Relaxed structures: P63/mmc Hf(0001) on Cm AlGa3N4(010) [wurtzite (11-20)]

13 cells of Hf(0001) on 2 of AlGa3N4(010), with [2-750] along [001]; the film is strained by +3.4% and −4.6% in the plane and −0.2% along its normal. The learned potential PET-MAD placed the film on the substrate, for up to three pairs of terminations. DFT then relaxed up to 6 Å on each side of the interface, with the rest of the substrate held and the rest of the film rigid, and the same atoms of each slab alone.

The strained slab of P63/mmc Hf(0001) alone (Hf65), relaxed in r2SCAN+rVV10:
65
Lattice="-10.9508 0 0 -5.4764 -10.2742 0 0 0 23.04" pbc="T T F"
Hf -7.197 -9.998 6.585
Hf -15.199 -9.21 6.586
Hf -12.251 -8.417 6.584
Hf -9.302 -7.629 6.586
Hf -6.354 -6.837 6.585
Hf -3.405 -6.047 6.586
Hf -11.408 -5.257 6.585
Hf -8.459 -4.466 6.585
Hf -5.511 -3.676 6.584
Hf -2.563 -2.886 6.585
Hf -10.565 -2.095 6.585
Hf -7.617 -1.306 6.586
Hf -4.668 -0.515 6.585
Hf -11.898 -10.177 8.955
Hf -8.95 -9.388 8.956
Hf -6.002 -8.597 8.955
Hf -14.004 -7.808 8.955
Hf -11.056 -7.016 8.955
Hf -8.107 -6.227 8.955
Hf -5.159 -5.436 8.955
Hf -13.161 -4.646 8.956
Hf -10.213 -3.855 8.955
Hf -7.264 -3.066 8.956
Hf -4.317 -2.275 8.955
Hf -1.368 -1.484 8.955
Hf -9.37 -0.695 8.956
Hf -7.166 -10.027 11.521
Hf -15.169 -9.237 11.521
Hf -12.22 -8.446 11.521
Hf -9.272 -7.656 11.521
Hf -6.323 -6.866 11.521
Hf -3.375 -6.075 11.521
Hf -11.377 -5.285 11.521
Hf -8.429 -4.495 11.521
Hf -5.481 -3.704 11.521
Hf -2.532 -2.914 11.521
Hf -10.535 -2.124 11.521
Hf -7.587 -1.333 11.521
Hf -4.638 -0.543 11.521
Hf -11.854 -10.17 14.079
Hf -8.906 -9.379 14.079
Hf -5.958 -8.589 14.079
Hf -13.96 -7.799 14.079
Hf -11.012 -7.008 14.079
Hf -8.063 -6.218 14.079
Hf -5.115 -5.428 14.079
Hf -13.117 -4.637 14.079
Hf -10.169 -3.847 14.079
Hf -7.221 -3.057 14.079
Hf -4.272 -2.266 14.079
Hf -1.324 -1.476 14.079
Hf -9.326 -0.686 14.079
Hf -7.151 -9.97 16.495
Hf -15.153 -9.18 16.495
Hf -12.205 -8.39 16.495
Hf -9.256 -7.6 16.495
Hf -6.308 -6.809 16.495
Hf -3.36 -6.019 16.495
Hf -11.362 -5.229 16.495
Hf -8.414 -4.438 16.495
Hf -5.465 -3.648 16.495
Hf -2.517 -2.858 16.495
Hf -10.519 -2.067 16.495
Hf -7.571 -1.277 16.495
Hf -4.623 -0.487 16.495
